Relaxed surfaces of BeGe20Si10N40 (Pm)

Miller indices refer to the conventional cell with roughly a = 8.0 Å, b = 15.1 Å, c = 7.9 Å, beta = 120.0°. A slab's termination, or an adsorbate's site, needn't be the most stable one. Unless it was free, the lattice is the bulk crystal's, which may come from another functional.

A (001) slab (2 Be, 40 Ge, 80 N and 20 Si atoms), relaxed in r2SCAN with the first 61 atoms held:
142
Lattice="7.938 0 0 0 15.0097 0 0 0 27.5812" pbc="T T F"
Ge 1.717 1.489 11.307
Ge 1.683 4.497 11.31
Ge 1.683 7.505 11.305
Ge 1.683 10.512 11.31
Ge 1.717 13.521 11.307
N 2.593 2.996 11.813
N 2.581 6.001 11.809
N 2.581 9.009 11.809
N 2.593 12.013 11.813
N 5.171 1.528 11.938
N 5.171 13.482 11.938
N 0.028 1.525 12.001
N 5.15 4.503 11.961
N 7.919 4.498 11.996
N 5.147 7.505 11.957
N 7.918 7.505 11.991
N 5.15 10.506 11.961
N 7.919 10.511 11.996
N 0.028 13.485 12.001
N 2.53 0 12.072
Ge 4.287 3.005 12.534
Ge 4.28 6.004 12.52
Ge 4.28 9.006 12.52
Ge 4.287 12.005 12.534
Ge 4.4 0 12.558
Ge 7.661 1.502 13.791
Ge 7.707 4.494 13.821
Ge 7.709 7.505 13.815
Ge 7.707 10.515 13.821
Ge 7.661 13.508 13.791
Be 2.37 0 14.059
N 3.986 0 14.299
N 6.717 0 14.261
N 4.062 5.993 14.341
N 4.062 9.016 14.341
N 4.042 2.975 14.35
N 6.809 3.001 14.371
N 6.842 6.001 14.381
N 6.842 9.009 14.381
N 4.042 12.035 14.35
N 6.809 12.008 14.371
N 1.461 4.447 14.546
N 1.469 7.505 14.53
N 1.461 10.562 14.546
N 1.401 1.341 14.614
N 1.401 13.669 14.614
Ge 2.339 2.898 15.044
Ge 2.356 5.977 15.026
Ge 2.356 9.033 15.026
Ge 2.339 12.112 15.044
Si 5.31 0 15.349
Si 5.415 2.992 15.402
Si 5.434 6 15.393
Si 5.434 9.01 15.393
Si 5.415 12.018 15.402
Ge 0.821 0 16.134
N 5.458 1.479 16.312
N 5.453 4.497 16.31
N 5.454 7.505 16.305
N 5.453 10.513 16.31
N 5.458 13.53 16.312
Ge 3.753 10.459 6.485
N 2.675 11.983 7.347
N 2.7 0.054 7.395
N 0.191 2.632 7.437
N 0.243 5.983 7.387
N 0.166 9.351 7.435
Ge 3.583 13.47 7.546
Ge 3.817 1.452 7.591
N 5.641 4.451 7.619
N 5.612 7.536 7.622
N 2.949 9.06 7.632
N 5.4 10.556 7.64
N 5.53 1.354 7.728
N 2.951 3.011 7.662
Ge 3.908 4.501 7.732
N 3.026 6.016 7.796
Ge 3.867 7.6 7.77
N 7.904 12.874 7.891
N 5.265 13.598 7.857
N 7.843 14.18 7.89
Ge 6.542 2.858 8.126
Ge 6.602 6.017 8.101
Ge 6.501 9.144 8.095
Ge 6.136 12.057 8.235
Be 6.185 14.912 8.335
Si 1.374 2.981 8.524
Si 1.396 6.022 8.55
Si 1.417 9.077 8.48
Si 1.496 12.044 8.589
Si 1.394 14.98 8.596
N 1.568 1.445 9.477
N 1.494 4.475 9.468
N 1.5 7.547 9.46
N 1.481 10.583 9.478
N 1.867 13.547 9.492
N 6.533 2.995 10.015
N 6.497 6.002 10.006
N 6.5 9.01 10.015
N 6.547 12.005 10.042
N 6.579 15.003 10.015
Si 6.585 1.49 10.914
Si 6.55 4.502 10.92
Si 6.545 7.511 10.915
Si 6.55 10.483 10.939
Si 6.578 13.528 10.931
N 2.518 2.96 16.871
N 2.502 5.973 16.874
N 2.468 9.016 16.865
N 2.451 12.058 16.894
N 2.49 0.022 17.04
Si 2.529 4.456 17.794
Si 2.642 7.496 17.787
Si 2.635 10.526 17.787
Si 2.529 1.535 17.923
Si 2.643 13.523 17.925
Ge 5.473 1.503 18.18
Ge 5.488 4.482 18.158
Ge 5.39 7.503 18.199
Ge 5.393 10.518 18.199
Ge 5.4 13.528 18.221
Ge 0.138 0.074 18.532
Ge 0.196 5.93 18.641
N 1.06 7.487 18.639
Ge 0.172 8.999 18.616
N 1.028 4.419 18.699
N 6.386 6.01 18.697
N 6.379 9.01 18.694
N 1.079 10.507 18.705
Ge 0.182 12.034 18.742
N 6.392 12.008 18.685
N 6.332 0.004 18.824
N 1.019 1.579 18.815
N 1.074 13.534 18.829
N 3.839 4.429 18.878
N 3.822 7.488 18.927
N 3.822 10.511 18.924
N 3.852 1.597 18.965
N 6.254 3.002 18.954
N 3.862 13.477 19.012
Ge 0.168 3 19.855
Ge 4.186 3.042 20.228

A (001) slab (2 Be, 40 Ge, 80 N and 20 Si atoms), relaxed in r2SCAN with the first 60 atoms held:
142
Lattice="7.938 0 0 0 15.0097 0 0 0 26.3489" pbc="T T F"
Si 6.55 4.498 10.939
Si 6.548 7.505 10.937
Si 6.55 10.512 10.939
Si 6.607 1.501 10.963
Si 6.607 13.509 10.963
Ge 1.717 1.489 11.307
Ge 1.683 4.497 11.31
Ge 1.683 7.505 11.305
Ge 1.683 10.512 11.31
Ge 1.717 13.521 11.307
N 2.593 2.996 11.813
N 2.581 6.001 11.809
N 2.581 9.009 11.809
N 2.593 12.013 11.813
N 5.171 1.528 11.938
N 5.171 13.482 11.938
N 0.028 1.525 12.001
N 5.15 4.503 11.961
N 7.919 4.498 11.996
N 5.147 7.505 11.957
N 7.918 7.505 11.991
N 5.15 10.506 11.961
N 7.919 10.511 11.996
N 0.028 13.485 12.001
N 2.53 0 12.072
Ge 4.287 3.005 12.534
Ge 4.28 6.004 12.52
Ge 4.28 9.006 12.52
Ge 4.287 12.005 12.534
Ge 4.4 0 12.558
Ge 7.661 1.502 13.791
Ge 7.707 4.494 13.821
Ge 7.709 7.505 13.815
Ge 7.707 10.515 13.821
Ge 7.661 13.508 13.791
Be 2.37 0 14.059
N 3.986 0 14.299
N 6.717 0 14.261
N 4.062 5.993 14.341
N 4.062 9.016 14.341
N 4.042 2.975 14.35
N 6.809 3.001 14.371
N 6.842 6.001 14.381
N 6.842 9.009 14.381
N 4.042 12.035 14.35
N 6.809 12.008 14.371
N 1.461 4.447 14.546
N 1.469 7.505 14.53
N 1.461 10.562 14.546
N 1.401 1.341 14.614
N 1.401 13.669 14.614
Ge 2.339 2.898 15.044
Ge 2.356 5.977 15.026
Ge 2.356 9.033 15.026
Ge 2.339 12.112 15.044
Si 5.31 0 15.349
Si 5.415 2.992 15.402
Si 5.434 6 15.393
Si 5.434 9.01 15.393
Si 5.415 12.018 15.402
Ge 3.884 1.525 6.557
Ge 3.884 13.485 6.557
Be 6.923 0 7.113
N 0.529 0 7.318
N 0.368 2.774 7.419
N 0.373 5.92 7.388
N 0.373 9.09 7.388
N 0.368 12.235 7.419
N 5.755 1.327 7.511
N 5.755 13.683 7.511
N 5.772 4.422 7.598
N 5.782 7.505 7.581
N 5.772 10.587 7.598
N 3.166 2.922 7.75
Ge 4.032 4.419 7.774
N 3.163 5.987 7.83
Ge 4.055 7.505 7.767
N 3.163 9.023 7.83
Ge 4.032 10.591 7.774
N 3.166 12.088 7.75
N 3.382 0 7.885
Ge 6.682 2.827 8.115
Ge 6.728 5.951 8.1
Ge 6.728 9.058 8.1
Ge 6.682 12.183 8.115
Si 1.682 0 8.533
Si 1.599 2.935 8.543
Si 1.599 12.075 8.543
Si 1.52 5.977 8.564
Si 1.52 9.032 8.564
Ge 5.138 0 8.671
N 1.624 1.453 9.515
N 1.6 4.459 9.478
N 1.568 7.505 9.478
N 1.6 10.55 9.478
N 1.624 13.556 9.515
N 6.553 2.973 10.016
N 6.519 5.996 10.008
N 6.519 9.013 10.008
N 6.553 12.037 10.016
N 6.404 0 10.081
Ge 1.016 0 16.003
N 5.476 1.487 16.304
N 5.477 4.499 16.302
N 5.476 7.505 16.301
N 5.477 10.511 16.302
N 5.476 13.523 16.304
N 2.495 2.962 16.88
N 2.456 5.993 16.871
N 2.456 9.017 16.871
N 2.495 12.048 16.88
N 2.593 0 16.98
Si 2.679 4.481 17.792
Si 2.685 7.505 17.795
Si 2.679 10.529 17.792
Si 2.698 1.502 17.909
Si 2.698 13.507 17.909
Ge 5.427 1.481 18.223
Ge 5.437 4.494 18.192
Ge 5.439 7.505 18.189
Ge 5.437 10.516 18.192
Ge 5.427 13.529 18.223
Ge 0.142 0 18.268
Ge 0.236 5.993 18.636
Ge 0.236 9.017 18.636
N 6.436 3.001 18.672
N 1.136 4.485 18.741
N 6.444 6.002 18.666
N 1.138 7.505 18.731
N 6.444 9.008 18.666
N 1.136 10.525 18.741
N 6.436 12.009 18.672
N 6.391 0 18.774
N 1.114 1.466 18.764
Ge 0.224 2.969 18.76
Ge 0.224 12.041 18.76
N 1.114 13.544 18.764
N 3.872 4.515 18.913
N 3.877 7.505 18.916
N 3.872 10.495 18.913
N 3.893 1.551 19.014
N 3.893 13.459 19.014

A (100) slab (2 Be, 40 Ge, 80 N and 20 Si atoms), relaxed in r2SCAN with the first 46 atoms held:
142
Lattice="7.8976 0 0 0 15.0097 0 0 0 27.6567" pbc="T T F"
Ge 6.415 1.489 11.419
Ge 6.434 4.497 11.391
Ge 6.43 7.505 11.389
Ge 6.434 10.512 11.391
Ge 6.415 13.521 11.419
N 6.416 2.996 12.431
N 6.418 6.001 12.419
N 6.418 9.009 12.419
N 6.416 12.013 12.431
N 6.671 0 12.505
N 1.54 1.341 12.798
N 1.451 4.447 12.816
N 1.433 7.505 12.815
N 1.451 10.562 12.816
N 1.54 13.669 12.798
Ge 3.146 0 13.056
Be 0.575 0 13.36
Ge 1.443 2.898 13.826
Ge 1.419 5.977 13.831
Ge 1.419 9.033 13.831
Ge 1.443 12.112 13.826
Ge 6.185 6.004 14.245
Ge 6.185 9.006 14.245
Ge 6.193 3.005 14.258
Ge 6.193 12.005 14.258
Ge 6.158 0 14.368
N 5.236 1.528 14.726
N 5.266 4.503 14.719
N 5.264 7.505 14.715
N 5.266 10.506 14.719
N 5.236 13.482 14.726
N 7.872 0 14.88
N 2.902 5.999 14.944
N 2.902 9.011 14.944
N 2.97 0 14.995
N 2.898 2.988 14.962
N 7.889 2.975 14.954
N 7.871 5.993 14.967
N 7.871 9.016 14.967
N 2.898 12.022 14.962
N 7.889 12.035 14.954
Si 3.68 4.498 15.421
Si 3.68 7.505 15.419
Si 3.68 10.512 15.421
Si 3.673 1.501 15.483
Si 3.673 13.509 15.483
Ge 5.301 3.32 6.76
Ge 5.301 11.69 6.76
N 3.953 0 7.825
N 3.998 5.918 7.821
N 3.998 9.091 7.821
N 1.227 1.475 7.883
N 1.282 4.547 7.898
N 1.282 10.463 7.898
N 1.227 13.535 7.883
N 3.961 2.96 8.047
N 6.783 3.029 8.02
N 1.3 7.505 7.962
N 6.783 11.981 8.02
N 3.961 12.05 8.047
Ge 2.164 3.001 8.131
Ge 2.164 12.008 8.131
Ge 2.278 0 8.331
N 6.663 0 8.327
N 6.735 5.983 8.303
N 6.735 9.027 8.303
Ge 2.325 6.021 8.387
Ge 2.325 8.988 8.387
Si 7.496 1.528 8.565
Si 7.567 4.49 8.585
Si 7.582 7.505 8.636
Si 7.567 10.52 8.585
Si 7.496 13.482 8.565
Si 5.046 0 9.086
Si 5.125 5.999 9.068
Si 5.125 9.011 9.068
Si 4.327 2.99 9.738
Si 4.327 12.019 9.738
N 5.158 7.505 10.007
N 5.085 4.502 10.126
N 5.085 10.508 10.126
N 2.351 0 10.243
N 5.051 1.463 10.169
N 5.051 13.546 10.169
N 7.819 1.586 10.278
N 2.565 2.997 10.273
N 7.875 4.404 10.292
N 2.448 6 10.326
N 7.874 7.505 10.336
N 2.448 9.009 10.326
N 7.875 10.606 10.292
N 2.565 12.012 10.273
N 7.819 13.424 10.278
Ge 1.6 1.5 10.931
Ge 1.6 13.51 10.931
Ge 1.65 4.523 10.988
Ge 1.658 7.505 10.997
Ge 1.65 10.486 10.988
Si 0.322 0 16.534
Si 0.231 2.981 16.685
Si 0.195 5.99 16.684
Si 0.195 9.02 16.684
Si 0.231 12.029 16.685
N 1.044 1.488 17.104
N 0.979 4.507 17.143
N 3.912 4.477 17.113
N 3.916 7.505 17.114
N 0.979 10.503 17.143
N 3.912 10.532 17.113
N 1.044 13.522 17.104
N 3.925 1.508 17.169
N 0.965 7.505 17.181
N 3.925 13.502 17.169
N 6.68 0 17.423
N 6.514 5.986 17.391
N 6.514 9.023 17.391
N 6.558 2.971 17.46
N 6.558 12.039 17.46
Ge 5.604 1.465 17.803
Ge 5.615 7.505 17.805
Ge 5.604 13.545 17.803
Ge 5.575 4.46 17.908
Ge 5.575 10.549 17.908
Ge 2.449 7.505 18.247
Ge 2.45 4.39 18.284
Ge 2.45 10.619 18.284
Ge 2.449 1.521 18.35
Ge 2.449 13.489 18.35
N 2.586 5.986 19.302
N 2.586 9.024 19.302
N 2.573 0 19.354
N 2.348 2.984 19.365
N 2.348 12.025 19.365
N 5.395 0.824 19.616
N 5.395 14.186 19.616
N 5.271 4.455 19.719
N 5.162 7.505 19.743
N 5.271 10.554 19.719
Ge 7.129 0 19.949
Ge 4.308 5.889 19.89
Ge 4.308 9.121 19.89
Be 4.016 0 19.963

A (10-1) slab (2 Be, 40 Ge, 80 N and 20 Si atoms), relaxed in r2SCAN with the first 56 atoms held:
142
Lattice="7.9198 0 0 0 15.0097 0 0 0 27.6126" pbc="T T F"
Si 1.6 6 11.333
Si 1.6 9.01 11.333
Si 1.5 0 11.417
Si 1.598 2.992 11.354
Si 1.598 12.018 11.354
N 2.406 1.479 11.776
N 2.402 4.497 11.778
N 2.398 7.505 11.775
N 2.402 10.513 11.778
N 2.406 13.53 11.776
N 7.845 0 12.032
N 4.996 2.996 11.983
N 7.918 2.975 12.009
N 0 5.993 11.987
N 4.987 6.001 11.991
N 0 9.016 11.987
N 4.987 9.009 11.991
N 4.996 12.013 11.983
N 7.918 12.035 12.009
N 5.188 0 12.168
Ge 4.117 1.489 12.484
Ge 4.103 4.497 12.515
Ge 4.099 7.505 12.512
Ge 4.103 10.512 12.515
Ge 4.117 13.521 12.484
Be 6.824 0 13.307
Ge 7.659 2.898 13.83
Ge 7.651 5.977 13.806
Ge 7.651 9.033 13.806
Ge 7.659 12.112 13.83
N 3.865 1.525 14.293
N 6.786 4.447 14.337
N 3.838 4.498 14.331
N 3.833 7.505 14.329
N 6.776 7.505 14.323
N 3.838 10.511 14.331
N 6.786 10.562 14.337
N 3.865 13.485 14.293
N 6.815 1.341 14.424
N 6.815 13.669 14.424
N 1.448 2.988 14.529
N 1.434 5.999 14.541
N 1.434 9.011 14.541
N 1.448 12.022 14.529
N 1.512 0 14.575
Si 2.284 1.501 14.943
Si 2.284 13.509 14.943
Si 2.235 4.498 14.98
Si 2.232 7.505 14.981
Si 2.235 10.512 14.98
Ge 5.307 4.494 15.434
Ge 5.303 7.505 15.429
Ge 5.307 10.515 15.434
Ge 5.258 1.502 15.458
Ge 5.258 13.508 15.458
Ge 7.835 0 15.691
N 0.146 13.489 7.353
N 5.744 0.044 7.544
N 0.032 2.177 7.533
Ge 3.741 3.18 7.486
N 0.024 3.714 7.543
N 2.903 4.647 7.491
N 6.277 6.006 7.471
N 2.895 7.363 7.459
Ge 3.738 8.828 7.482
N 0.023 9.831 7.531
N 2.974 1.486 7.621
N 5.486 3.029 7.583
N 0.014 8.295 7.551
N 5.478 8.985 7.625
N 2.966 10.524 7.587
N 5.733 11.953 7.553
Ge 3.974 0.053 7.661
Ge 3.964 11.956 7.661
N 3.122 13.514 7.778
Si 6.453 4.488 8.047
Si 6.568 13.497 8.027
Si 6.39 1.644 8.073
Si 6.448 7.521 8.06
Si 6.391 10.368 8.103
Ge 1.446 4.465 8.534
Ge 1.45 7.541 8.521
Ge 1.378 10.451 8.63
Ge 1.368 13.518 8.591
Ge 1.374 1.554 8.652
N 1.394 0.013 9.637
N 1.293 6.006 9.558
N 1.438 11.996 9.614
N 1.607 3.009 9.675
N 1.638 9.001 9.654
N 6.316 1.514 9.805
N 6.366 4.487 9.825
N 6.357 7.516 9.833
N 6.377 10.507 9.837
N 6.334 13.497 9.771
Ge 6.528 0 10.794
Ge 6.453 6.001 10.839
Ge 6.461 3.022 10.878
Ge 6.45 8.983 10.886
Ge 6.467 12.011 10.871
N 5.398 9.012 16.448
N 5.348 3 16.496
N 5.375 6.001 16.475
N 5.374 12.01 16.469
N 5.192 15.004 16.514
N 2.415 1.519 16.685
N 2.315 4.506 16.702
N 2.51 7.534 16.721
N 2.203 10.519 16.687
N 2.46 13.464 16.685
Ge 2.358 6.029 17.735
Ge 2.495 9.056 17.749
Ge 2.342 14.992 17.661
Ge 2.368 2.996 17.751
Ge 2.502 11.978 17.757
Si 5.349 2.9 18.23
Si 5.333 6.107 18.203
Si 5.481 9.085 18.188
Si 5.497 11.964 18.209
Si 5.36 14.952 18.29
N 6.401 10.516 18.621
N 6.151 1.445 18.704
N 0.781 2.969 18.712
Ge 7.87 4.51 18.687
N 0.761 6.058 18.67
N 6.08 7.571 18.711
N 3.94 9.746 18.748
Ge 0.229 10.514 18.739
N 6.164 13.466 18.711
N 6.068 4.51 18.778
N 0.976 8.929 18.8
N 3.942 11.305 18.77
N 0.992 12.094 18.827
N 3.773 3.075 18.904
N 3.76 5.961 18.888
N 3.744 14.862 18.91
N 1.117 0.024 19.165
Ge 7.822 1.546 19.816
Ge 7.865 7.521 19.752
Ge 7.877 13.447 19.843
Be 2.572 14.979 19.854
Ge 3.882 4.528 20.173
